Relaxed structures: amorphous Si58La18Zr15Al9 oxynitride with 32% N

A learned potential made each cell by melting and quenching, and DFT then relaxed it at 0 K.

A cell of the glass, with its volume free (Al3La7N20O43Si23Zr6), relaxed in r2SCAN+rVV10:
102
Lattice="10.9795 0 0 0 10.9795 0 0 0 10.9795" pbc="T T T"
O 9.316 0.383 0.128
O 2.656 8.695 0.111
N 3.896 6.29 0.288
O 4.779 1.051 0.703
N 3.6 3.608 0.727
N 9.945 5.017 0.696
O 5.335 8.598 0.723
Si 3.4 1.904 0.797
Si 3.892 7.93 0.769
O 10.634 8.348 0.782
Si 7.928 10.932 0.967
Si 0.354 4.222 1.093
O 0.206 2.558 1.179
N 7.314 5.243 1.439
O 0.518 10.945 1.525
N 8.13 9.427 1.747
Si 9.547 8.522 1.903
Zr 3.327 5.226 1.995
Si 8.951 5.39 2.009
O 7.628 1.007 2.207
N 2.709 1.522 2.26
N 1.183 4.834 2.433
O 8.99 7.025 2.401
La 6.477 7.538 2.388
O 3.757 7.58 2.44
La 6.7 3.243 2.706
Zr 0.697 1.391 2.77
O 5.011 5.039 3.021
N 9.018 4.353 3.345
O 10.154 9.192 3.305
O 1.495 8.255 3.353
Si 3.385 1.521 3.795
Si 2.888 7.645 3.855
Si 0.996 5.488 4.019
O 10.121 1.938 4.053
N 4.729 2.453 4.083
La 8.235 10.581 4.133
N 2.66 5.963 4.173
O 3.533 0.003 4.333
O 6.326 9.295 4.28
Si 0.199 8.49 4.414
Si 9.807 3.483 4.508
O 1.958 1.956 4.579
N 10.974 6.724 4.706
O 5.529 6.955 4.726
O 0.429 4.108 4.978
Zr 4.556 5.236 5.055
N 3.6 8.598 5.101
O 1.09 9.854 5.105
Si 5.342 8.483 5.301
O 7.04 1.524 5.37
Si 2.747 10.077 5.422
Si 5.62 2.445 5.504
N 6.273 4.045 5.454
O 9.905 8.621 5.684
Al 1.647 3.018 5.916
N 8.159 6.281 5.862
Si 9.724 6.913 5.94
N 8.935 3.428 6.01
O 3.036 4.073 6.217
Si 7.681 4.707 6.226
O 9.215 0.571 6.324
Si 8.311 1.887 6.433
O 4.808 1.961 6.797
O 5.737 8.73 6.847
O 3.947 6.243 6.898
N 2.822 10.63 7.008
O 1.645 2.2 7.432
O 1.505 8.222 7.395
La 0.137 10.316 7.361
Si 2.975 5.115 7.506
N 10.09 6.718 7.61
O 1.401 5.513 7.652
O 7.279 4.592 7.826
O 7.653 1.944 7.942
Si 0.713 6.992 8.042
Zr 3.409 1.29 8.068
La 7.544 7.536 8.127
La 3.75 8.67 8.229
O 8.822 9.602 8.426
Al 6.727 3.258 8.919
O 10.353 1.254 8.963
N 3.5 4.577 9.047
Zr 8.506 0.379 9.149
O 5.253 6.954 9.073
La 10.008 4.797 9.264
O 4.417 10.779 9.286
O 5.444 2.099 9.378
O 0.831 7.086 9.652
O 0.813 10.034 9.714
Si 4.633 5.691 9.868
O 8.143 6.181 9.939
O 5.911 4.668 10.123
Si 5.437 0.677 10.232
N 2.457 1.87 10.23
O 8.012 3.541 10.186
Si 2.666 3.636 10.263
N 6.95 0.064 10.541
Zr 0.412 0.793 10.65
O 1.189 4.319 10.586
Al 0.952 8.527 10.664
Si 7.418 4.993 10.778

A cell of the glass, with its volume free (Al4La7N21O43Si23Zr6), relaxed in r2SCAN+rVV10:
104
Lattice="11.0047 0 0 0 11.0047 0 0 0 11.0047" pbc="T T T"
Zr 10.336 8.99 0.216
N 1.993 9.817 0.213
La 7.162 8.601 0.529
O 10.759 3.665 0.728
N 0.63 1.266 0.758
N 6.865 5.672 0.772
Si 2.235 8.246 0.902
La 8.394 3.456 1
La 1.361 5.235 0.997
O 0.696 7.655 1.126
Si 1.575 10.987 1.414
Si 3.876 1.532 1.558
O 3.496 3.162 1.746
Si 10.564 1.068 2.121
O 5.433 1.457 2.131
O 9.17 8.831 2.093
O 8.95 1.303 2.186
N 3.18 8.218 2.254
N 0.15 10.412 2.263
N 2.863 0.41 2.428
Si 6.527 5.862 2.396
O 6.791 7.496 2.764
O 6.487 10.137 2.801
N 5.013 5.455 2.931
Si 3.874 4.162 3.01
O 10.811 4.948 3.134
O 2.568 5.219 3.08
O 7.724 5.006 3.204
Si 10.237 9.308 3.223
Al 3.835 6.889 3.407
Al 3.514 9.785 3.412
Si 5.878 0.622 3.468
N 0.021 1.907 3.516
Si 6.292 8.763 3.695
O 0.012 8.058 3.869
Si 10.898 3.519 3.991
O 4.77 8.455 4.054
O 4.601 0.065 4.282
Al 10.764 6.389 4.265
N 6.875 1.593 4.428
N 3.875 3.262 4.445
Zr 8.877 1.271 4.481
O 9.628 10.223 4.496
O 9.299 3.463 4.594
Si 8.321 4.847 4.738
O 2.288 9.854 4.659
La 2.125 1.198 4.924
O 7.117 9.011 5.038
O 1.038 3.572 5.089
O 3.458 6.578 5.108
N 9.215 6.14 5.261
O 1.014 6.126 5.421
Zr 2.63 4.802 5.54
Zr 5.654 3.107 5.661
O 7.222 4.349 5.792
La 1.943 8.158 6.041
O 9.333 1.017 6.404
Si 6.772 8.764 6.591
O 4.421 4.49 6.673
Zr 9.787 9.989 6.727
O 6.558 7.144 6.803
O 10.491 7.896 6.806
Si 9.773 6.393 6.872
O 0.831 10.366 6.866
O 2.17 2.275 6.964
O 5.478 9.471 7.284
O 6.23 2.407 7.4
O 10.466 4.929 7.373
O 8.082 9.276 7.354
La 8.448 3.037 8.151
N 8.689 6.464 8.227
N 2.145 5.748 8.268
Si 7.044 6.707 8.29
N 4.024 7.395 8.33
Si 1.033 10.266 8.499
Si 2.297 2.128 8.564
Al 0.664 4.758 8.64
Zr 4.057 4.976 8.553
O 1.604 8.662 8.675
Si 5.01 8.693 8.702
O 7.827 0.667 8.843
O 3.725 2.894 8.866
O 6.282 5.376 8.933
N 2.246 0.381 8.964
Si 2.509 7.29 9.014
N 10.423 10.306 9.085
La 5.581 1.264 9.319
O 6.464 7.947 9.257
N 1.076 3.079 9.394
Si 9.145 0.332 9.738
Si 9.404 6.149 9.805
N 4.612 9.834 9.841
O 0.024 5.87 9.882
O 8.793 4.655 10.049
N 9.569 1.943 10.098
Si 3.223 10.704 10.273
O 6.537 3.258 10.466
Si 0.089 2.445 10.642
Si 6.034 4.831 10.592
O 4.431 4.973 10.579
O 2.608 7.187 10.666
N 9.106 7.54 10.705
N 3.795 1.091 10.987
O 8.687 10.365 10.997

A cell of the glass, with its volume free (Al4La7N19O42Si22Zr5), relaxed in r2SCAN+rVV10:
99
Lattice="10.7692 0 0 0 10.7692 0 0 0 10.7692" pbc="T T T"
N 8.53 5.407 0.026
O 3.765 10.324 0.218
O 6.068 6.576 0.258
N 0.795 1.837 0.477
La 0.255 10.194 0.528
Si 9.43 4.076 0.611
N 1.985 8.231 0.576
Zr 7.637 0.911 0.752
O 5.907 2.407 0.789
La 4.627 4.486 0.922
Si 7.383 6.075 1.088
N 0.165 4.482 1.227
N 8.623 2.821 1.341
Si 3.11 9.233 1.34
O 6.789 9.991 1.522
Si 1.033 3.069 1.668
O 4.54 8.622 1.77
O 8.053 7.245 2.03
N 2.551 3.696 2.137
O 6.717 4.969 2.116
La 1.244 6.313 2.097
O 2.173 10.167 2.283
N 9.181 0.544 2.351
Si 9.329 2.197 2.71
N 10.098 8.84 2.958
N 0.186 2.598 3.188
Si 9.148 7.505 3.24
O 3.964 5.454 3.354
O 10.049 6.169 3.512
Si 9.642 10.311 3.649
Si 2.998 4.058 3.708
La 6.24 9.437 3.725
O 2.824 7.895 3.778
O 8.401 2.68 4.03
O 5.585 7.282 4.089
O 4.235 3.061 4.24
La 6.361 4.304 4.247
Si 4.055 6.91 4.21
N 4.243 10.651 4.235
O 0.369 0.091 4.298
Zr 2.407 9.936 4.296
Si 0.808 1.705 4.504
O 2.385 1.435 4.567
O 6.162 1.617 4.586
O 8.204 7.853 4.573
N 8.564 0.024 4.943
Si 4.36 1.478 4.856
N 1.937 4.604 4.866
Si 7.735 1.511 5.085
La 10.29 4.669 5.404
O 7.957 5.395 5.351
O 3.755 6.523 5.761
O 0.086 2.146 5.883
Si 8.073 6.912 5.91
Si 2.4 5.665 6.161
O 0.994 6.468 6.32
O 5.7 9.803 6.375
O 2.858 9.75 6.546
N 4.219 1.423 6.578
N 8.078 2.142 6.603
O 9.394 6.948 6.794
O 6.803 7.419 6.766
Zr 9.751 0.598 6.944
O 5.798 3.8 6.884
Si 4.331 10.531 6.886
O 0.309 9.749 6.965
Al 6.815 9.064 7.477
Si 7.198 3.196 7.584
N 2.933 4.958 7.599
O 8.37 9.938 7.729
Al 0.063 7.288 7.812
Si 1.685 9.533 7.836
Zr 3.928 3.187 7.857
O 7.963 4.606 8.005
N 1.721 7.943 8.453
O 4.438 10.177 8.496
O 0.018 5.61 8.597
La 5.618 6.172 8.625
O 10.356 1.314 8.684
Al 1.655 4.95 8.931
O 6.919 2.33 8.951
O 1.576 3.189 8.972
Al 9.205 5.044 9.125
N 1.837 10.668 9.074
O 9.864 8.229 9.186
N 6.977 8.505 9.248
Si 8.561 9.17 9.238
Si 3.381 0.168 9.514
O 4.004 1.686 9.513
N 4.981 3.887 9.493
Si 0.368 2.343 9.685
O 4.171 7.782 9.708
O 9.855 3.483 9.809
Si 2.551 7.52 9.88
Si 5.606 2.158 9.958
O 6.131 0.427 10.164
O 2.375 5.885 10.259
O 8.81 10.344 10.369
Zr 5.663 9.189 10.74

A cell of the glass, with its volume free (Al3La7N20O41Si22Zr6), relaxed in r2SCAN+rVV10:
99
Lattice="10.8115 0 0 0 10.8115 0 0 0 10.8115" pbc="T T T"
O 4.332 5.711 0.013
N 10.416 0.9 0.406
O 9.173 3.286 0.448
N 3.544 0.953 0.462
Zr 7.56 8.644 0.568
La 0.501 9.121 0.739
O 1.974 3.669 0.809
Si 8.816 4.748 1.037
N 5.908 2.299 1.135
N 2.827 8.886 1.316
Zr 8.802 1.318 1.411
N 7.082 4.972 1.363
O 9.316 8.133 1.502
Si 4.653 1.164 1.75
O 6.639 7.851 2.03
O 7.751 10.432 1.988
La 1.468 1.657 2.129
La 2.662 5.71 2.14
Si 6.299 3.663 2.174
N 4.936 10.266 2.238
O 0.878 7.08 2.3
N 9.661 4.914 2.466
Si 3.727 8.998 2.728
O 4.995 4.543 2.794
O 3.899 1.895 2.997
Zr 9.882 6.867 3.039
O 4.259 7.438 2.99
O 0.343 10.157 2.958
O 9.954 2.119 3.089
Zr 6.037 6.411 3.242
Al 6.513 10.054 3.21
N 7.148 3.069 3.51
Zr 8.803 4.057 4.115
O 1.977 4.659 4.168
O 3.103 9.402 4.18
N 7.857 5.924 4.276
O 6.66 8.677 4.347
O 9.297 8.627 4.381
Si 10.608 9.747 4.416
O 6.399 0.457 4.594
O 1.212 1.71 4.639
Si 10.403 1.698 4.615
La 5.059 2.728 4.836
O 10.631 6.132 4.844
O 9.781 0.247 4.985
Si 1.338 5.749 5.168
O 2.395 7.018 5.202
Si 7.929 8.48 5.335
N 5.457 5.961 5.379
Si 2.361 8.676 5.46
N 0.781 9.218 5.648
N 9.803 2.839 5.701
Si 7.132 5.938 5.826
Si 6.898 0.224 6.116
O 7.973 9.831 6.333
O 3.626 1.242 6.381
O 3.746 4.043 6.402
N 7.737 7.346 6.532
Si 4.486 5.444 6.607
O 7.551 1.575 6.695
O 7.183 4.496 6.699
O 1.227 5.087 6.747
La 1.708 2.64 6.793
N 3.27 9.178 6.869
O 5.651 10.493 7.031
Si 9.055 2.206 7.111
Si 4.002 10.699 7.192
O 1.879 7.341 7.709
La 10.256 9.546 7.744
O 10.042 1.111 7.887
Si 1.138 5.999 8.123
N 4.663 6.093 8.095
Si 7.607 4.314 8.337
La 6.206 8.12 8.252
N 8.885 3.277 8.367
Si 2.446 8.763 8.386
O 10.446 6.412 8.467
O 7.933 5.898 8.59
N 3.546 10.745 8.835
O 2.996 2.765 9.222
N 1.123 9.352 9.209
O 5.379 1.647 9.331
O 0.538 3.148 9.331
N 2.113 5.368 9.395
Si 3.649 6.22 9.43
Si 9.127 6.622 9.372
O 3.571 7.958 9.467
O 8.844 8.233 9.498
N 6.542 3.964 9.614
Si 3.812 1.403 9.652
Al 9.772 2.287 9.749
Si 1.87 3.735 10.011
O 7.872 1.46 10.252
Si 6.497 2.366 10.25
O 6.596 7.094 10.311
O 6.077 9.599 10.253
Al 6.117 5.451 10.638
O 9.348 5.862 10.77
Zr 4.119 9.696 10.793

A cell of the glass, with its volume free (Al3La7N20O43Si23Zr6), relaxed in r2SCAN+rVV10:
102
Lattice="11.0978 0 0 0 11.0978 0 0 0 11.0978" pbc="T T T"
Si 0.592 4.831 0.013
O 8.101 7.521 0.014
Zr 6.028 7.243 0.317
O 9.363 0.779 0.432
Si 8.837 10.352 0.396
O 3.845 6.599 0.671
La 0.934 11.069 0.707
La 6.862 3.378 0.833
N 11.051 3.414 0.784
O 10.075 9.411 0.855
O 2.29 8.956 1.041
O 1.102 5.941 1.137
La 9.978 7.038 1.344
O 7.477 10.154 1.289
O 5.002 1.227 1.413
O 8.219 5.553 1.991
Zr 2.482 7.198 1.956
O 8.869 2.904 2.237
O 2.063 1.008 2.331
N 6.229 7.754 2.288
Si 10.449 3.377 2.366
Si 6.884 9.297 2.55
Si 5.472 0.811 2.904
O 6.862 1.582 3.115
O 0.013 8.473 3.113
O 9.875 10.99 3.091
N 5.579 10.223 3.25
N 10.407 4.835 3.345
O 5.135 5.396 3.291
O 10.927 2.22 3.444
Si 5.266 7.038 3.445
Si 8.717 5.231 3.508
N 8.263 8.841 3.505
N 3.83 7.897 3.585
Si 9.897 9.46 3.569
Si 2.753 0.798 3.728
O 1.697 6.246 3.718
O 4.292 1.39 3.895
Zr 8.764 1.458 3.864
O 2.853 10.273 3.983
O 7.451 4.434 4.173
Si 4.277 9.452 4.156
Si 0.603 5.289 4.469
O 8.884 6.526 4.515
Si 6.07 5.102 4.658
Si 7.838 7.725 4.804
N 6.262 6.895 4.94
Al 0.589 2.327 5.045
O 2.086 1.422 5.056
O 1.292 3.945 5.098
O 9.094 2.871 5.239
La 1.423 8.237 5.176
O 10.229 9.475 5.221
O 8.264 0.187 5.455
O 5.315 4.271 5.743
O 0.188 6.231 5.72
N 4.498 9.321 5.828
Si 8.915 9.97 6.111
N 7.826 8.654 6.233
La 3.735 2.88 6.405
N 10.923 1.661 6.577
Si 9.575 2.666 6.774
O 4.761 0.848 7.02
Zr 5.868 8.077 7
Si 4.143 10.424 7.111
O 1.115 7.995 7.413
O 9.597 10.367 7.547
N 2.515 10.365 7.612
O 8.186 2.183 7.665
N 9.763 4.046 7.767
O 4.964 6.388 7.881
Zr 0.907 0.809 8.112
La 11.089 5.927 8.127
O 5.298 9.713 8.134
O 7.119 4.616 8.184
O 2.231 2.305 8.263
La 6.788 0.478 8.54
O 3.783 4.21 8.513
Si 1.825 9.026 8.48
Si 8.354 3.628 8.629
Si 6.269 5.838 8.808
N 7.023 7.389 8.754
O 9.719 7.946 8.851
Si 10.045 9.594 8.921
N 0.536 9.937 9.284
Si 2.751 3.324 9.485
N 2.826 8.049 9.464
Si 8.232 8.103 9.611
O 0.01 1.508 9.741
Zr 3.572 6.045 9.685
N 8.525 9.855 9.833
N 1.755 4.722 9.856
O 5.661 1.37 10.154
N 8.364 3.145 10.235
N 5.65 5.476 10.337
O 10.454 5.71 10.457
Al 9.92 2.316 10.775
N 3.294 2.586 10.843
Al 3.512 9.192 10.791
O 3.364 10.968 10.77
O 5.218 8.885 10.894
Si 4.244 1.257 11.013

A cell of the glass, with its volume free (Al4La7N19O42Si21Zr6), relaxed in r2SCAN+rVV10:
99
Lattice="10.9182 0 0 0 10.9182 0 0 0 10.9182" pbc="T T T"
O 1.311 6.671 0.142
N 9.399 2.14 0.211
O 6.676 2.231 0.274
Si 7.892 1.181 0.429
Al 7.076 3.882 0.368
Al 2.719 1.922 0.523
O 1.141 2.686 0.482
O 9.63 8.525 0.509
O 5.963 8.679 0.503
O 5.611 4.781 0.638
Si 2.517 9.958 0.664
O 10.669 4.583 0.788
Si 4.041 4.503 0.916
Si 2.72 7.082 0.866
Zr 9.447 6.268 1.136
Zr 7.836 9.204 1.08
Si 10.59 2.993 1.174
O 2.431 0.454 1.457
O 3.748 2.998 1.533
O 8.188 4.587 1.496
N 2.668 8.576 1.723
N 3.375 5.809 1.782
N 7.935 0.456 1.947
N 7.834 7.18 2.073
La 10.768 10.595 2.109
N 10.67 2.582 2.858
O 5.268 0.409 2.996
Si 6.783 1.017 3.063
N 10.319 6.706 3.112
O 6.427 2.616 3.151
N 8.757 9.28 3.175
La 6.782 5.112 3.295
Si 3.075 5.478 3.42
Si 8.865 7.585 3.413
Si 2.291 8.67 3.414
N 1.503 4.722 3.577
Zr 4.356 2.433 3.721
N 0.888 9.511 3.8
Si 1.11 3.134 3.874
N 4.276 4.384 3.915
O 5.124 6.859 3.982
N 2.281 7.015 4.03
O 2.302 2.043 4.063
Si 0.659 6.171 4.107
La 5.603 9.224 4.18
O 3.411 9.469 4.282
Si 9.786 2.284 4.409
O 7.311 0.251 4.498
Si 8.785 10.389 4.473
N 9.993 0.621 4.623
O 8.123 6.861 4.692
O 8.469 3.091 4.81
O 0.152 3.054 5.282
Si 5.107 6.406 5.546
O 5.222 1.931 5.629
O 8.866 9.242 5.645
La 1.431 10.669 5.694
N 0.581 6.205 5.821
O 6.276 5.282 5.879
Al 2.234 7.017 6.006
O 3.69 6.009 6.286
N 5.733 7.768 6.358
O 4.708 10.35 6.387
Zr 7.733 6.9 6.664
La 7.108 3.166 6.767
Si 4.836 0.955 6.879
O 2.71 8.445 6.931
Zr 0.187 4.675 7.139
Al 4.465 8.821 7.199
Si 9.219 9.506 7.205
O 3.329 1.423 7.334
N 8.906 5.146 7.356
O 10.736 9.946 7.485
O 7.909 10.333 7.598
O 9.009 8.023 7.855
O 6.019 1.045 8.019
N 1.977 3.845 8.114
O 4.716 3.531 8.157
N 8.474 1.882 8.364
Si 3.247 2.746 8.397
La 4.546 5.714 8.638
O 0.692 6.054 8.588
O 6.891 6.144 8.631
Si 7.507 0.529 8.696
O 5.074 8.627 8.806
Si 8.366 5.483 8.929
O 10.489 3.641 9.085
La 0.051 8.198 9.445
Si 9.213 2.782 9.523
O 7.994 4.064 9.743
O 3.233 1.967 9.818
Zr 1.197 4.68 10.01
O 9.248 6.323 9.989
N 7.717 10.81 10.259
O 3.249 4.653 10.414
Si 4.769 8.728 10.366
O 3.799 7.365 10.542
O 3.797 10.002 10.601
O 1.096 9.812 10.833
